Relaxed crystal structures

Zr3In2Al (P4/mmm), relaxed in r2SCAN+rVV10:
{"group": "P4/mmm", "cell": {"a": 3.099, "c": 13.012}, "sites": [["Zr", "1a", 0, 0, 0], ["Zr", "2g", 0, 0, 0.3467], ["In", "2h", 0.5, 0.5, 0.1718], ["Al", "1d", 0.5, 0.5, 0.5]]}

RuCdIn2 (P42/mnm), relaxed in r2SCAN+rVV10:
{"group": "P4_2/mnm", "cell": {"a": 7.014, "c": 7.102}, "sites": [["Ru", "4f", 0.1358, 0.1358, 0], ["Cd", "4c", 0, 0.5, 0], ["In", "8j", 0.3354, 0.3354, 0.2502]]}

La2In3Bi3 (Pmmm), relaxed in r2SCAN+rVV10:
{"group": "Pmmm", "cell": {"a": 4.865, "b": 4.966, "c": 9.564}, "sites": [["La", "2q", 0, 0, 0.2538], ["In", "1e", 0, 0.5, 0], ["In", "2t", 0.5, 0.5, 0.234], ["Bi", "1b", 0.5, 0, 0], ["Bi", "1d", 0.5, 0, 0.5], ["Bi", "1g", 0, 0.5, 0.5]]}

TbPtIn5 (P4/mmm), relaxed in r2SCAN+rVV10:
{"group": "P4/mmm", "cell": {"a": 4.659, "c": 7.395}, "sites": [["Tb", "1a", 0, 0, 0], ["Pt", "1b", 0, 0, 0.5], ["In", "1c", 0.5, 0.5, 0], ["In", "4i", 0, 0.5, 0.2966]]}

Rh2InSi (Pmmn), relaxed in r2SCAN+rVV10:
{"group": "Pmmn", "origin": 2, "cell": {"a": 3.502, "b": 5.724, "c": 6.489}, "sites": [["Rh", "4e", 0.25, 0.5014, 0.1889], ["In", "2a", 0.25, 0.25, 0.5551], ["Si", "2b", 0.25, 0.75, 0.8925]]}

Rh2InSi (P4/mmm), relaxed in r2SCAN+rVV10:
{"group": "P4/mmm", "cell": {"a": 2.887, "c": 6.941}, "sites": [["Si", "1a", 0, 0, 0], ["In", "1b", 0, 0, 0.5], ["Rh", "2h", 0.5, 0.5, 0.2034]]}
